Relaxed crystal structures

K3SbS4 (Cmc21), relaxed in r2SCAN:
{"group": "Cmc2_1", "cell": {"a": 10.718, "b": 11.384, "c": 7.721}, "sites": [["K", "4a", 0, 0.302, 0.5], ["K", "8b", 0.2207, 0.9656, 0.0073], ["Sb", "4a", 0, 0.2432, 0.001], ["S", "8b", 0.1786, 0.2268, 0.1753], ["S", "4a", 0, 0.4272, 0.8613], ["S", "4a", 0, 0.0919, 0.7931]]}

K3SbS3 (R3c), relaxed in r2SCAN:
{"group": "R3c", "cell": {"a": 12.535, "c": 9.315}, "sites": [["K", "18b", 0.3975, 0.119, 0.1667], ["Sb", "6a", 0, 0, 0.1055], ["S", "18b", 0.1938, 0.1551, 0.9971]]}

Rb3SbS4 (Cmc21), relaxed in r2SCAN:
{"group": "Cmc2_1", "cell": {"a": 11.07, "b": 11.966, "c": 8.008}, "sites": [["Rb", "4a", 0, 0.3098, 0.5], ["Rb", "8b", 0.2162, 0.96, 0.0077], ["Sb", "4a", 0, 0.2407, 0.0032], ["S", "8b", 0.1733, 0.2222, 0.17], ["S", "4a", 0, 0.4183, 0.8764], ["S", "4a", 0, 0.1008, 0.7966]]}

K2NaSbS3 (Cc), relaxed in r2SCAN:
{"group": "Cc", "cell": {"a": 9.081, "b": 12.409, "c": 9.075, "beta": 130.23}, "sites": [["Na", "4a", 0.5935, 0.269, 0.896], ["K", "4a", 0.6038, 0.0789, 0.5879], ["K", "4a", 0.8393, 0.6634, 0.0694], ["Sb", "4a", 0.0217, -0.0117, 0.1326], ["S", "4a", 0.9539, 0.1718, 1.0033], ["S", "4a", 0.3184, 0.9323, 0.1999], ["S", "4a", 0.7894, 0.876, 0.8548]]}

K2NaSbS3 (Cc), relaxed in r2SCAN:
{"group": "Cc", "cell": {"a": 9.303, "b": 11.962, "c": 9.318, "beta": 130.33}, "sites": [["K", "4a", 0.5935, 0.2525, 0.896], ["K", "4a", 0.597, 0.0649, 0.5741], ["Na", "4a", 0.8372, 0.6868, 0.1034], ["Sb", "4a", 0.0221, 0.0012, 0.112], ["S", "4a", 0.9512, 0.1795, 0.9479], ["S", "4a", 0.3099, 0.9558, 0.1698], ["S", "4a", 0.782, 0.8688, 0.869]]}

K2NaSbS3 (Cc), relaxed in r2SCAN:
{"group": "Cc", "cell": {"a": 9.752, "b": 11.88, "c": 9.289, "beta": 133.13}, "sites": [["K", "4a", 0.5935, 0.2511, 0.896], ["Na", "4a", 0.6134, 0.0804, 0.5509], ["K", "4a", 0.8215, 0.6662, 0.0374], ["Sb", "4a", -0.0005, 0.0179, 0.0912], ["S", "4a", 0.9259, 0.1924, 0.9107], ["S", "4a", 0.2959, 0.9518, 0.2036], ["S", "4a", 0.7626, 0.8942, 0.8179]]}

K2NaSbS3 (Cmc21), relaxed in r2SCAN:
{"group": "Cmc2_1", "cell": {"a": 12.572, "b": 9.121, "c": 7.364}, "sites": [["Na", "4a", 0, 0.3011, 0.5], ["K", "8b", 0.1985, 0.9997, -0.0042], ["Sb", "4a", 0, 0.3419, 1.0354], ["S", "8b", 0.151, 0.2853, 0.2311], ["S", "4a", 0, 0.1458, 0.8144]]}
